Mg2As2S4BrCl (Cm)

Mg2As2S4BrCl was modelled from MgSbSe2Br (C2/m; itself a constructed crystal) by replacing Se by S, then replacing 50% of the Br by Cl in an ordered pattern, then replacing Sb by As.

The geometry is from r2SCAN (500 eV cutoff) under symmetry constraints. Values from the hybrid HSE06 and PBEsol follow a separate relaxation.

Computing times, on virtual CPUs of a shared AMD EPYC server
Method | k-points | One run
r2SCAN | 7×7×3 | 82 s on 1 CPU
PBEsol | 7×7×3 | 60 s on 1 CPU
HSE06 | 4×4×2 | 94 s on 1 CPU
B3LYP+SOC | 4×4×2 | 4.7 min on 8 CPUs
One run is the wall time to compute the 10-atom cell from scratch, at fixed geometry with those k-points, plus any analysis of its bands, orbitals and charges, which differs between methods. Semilocal runs correct the energies, forces and stresses of HSE06 and B3LYP+SOC for a coarse k-mesh, and a single run's time leaves them out.

The formation energy's elemental references include the Br2 molecule and the S8 molecule. The HSE06 k-mesh is coarse, which can put its gap about 0.05 eV off.

Method | Band gap (eV) | Formation energy (eV/atom) | Volume per atom (Å³) | Mean static permittivity
r2SCAN | 1.61 | −1.002 | 22.34 | 16.9
HSE06 | 2.12 | −0.919 | 22.68 | n/a
PBEsol | 1.56 | −0.902 | 21.14 | 24.2

In r2SCAN the gap is indirect; the valence edge is mainly S p. The hybrid B3LYP+SOC in a DFT program disagrees on the volume per atom, giving 25.62 Å³.

At 0 K, r2SCAN finds no imaginary vibration at the zone centre.

The crystal is monoclinic (Cm). Its primitive cell in JSON:
{"lattice_angstrom": [[6.3365, -1.8214, 0.0095], [6.3365, 1.8214, 0.0095], [-0.078, 0.0, 9.6763]], "species": ["Mg", "Mg", "S", "S", "S", "S", "Cl", "Br", "As", "As"], "fractional": [[0.9994, 0.9994, 0.0013], [0.9956, 0.9956, 0.5019], [0.0812, 0.0812, 0.7603], [0.9159, 0.9159, 0.2411], [0.3604, 0.3604, 0.9523], [0.6397, 0.6397, 0.0469], [0.3814, 0.3814, 0.5787], [0.6289, 0.6289, 0.4194], [0.3011, 0.3011, 0.1716], [0.6964, 0.6964, 0.8265]]}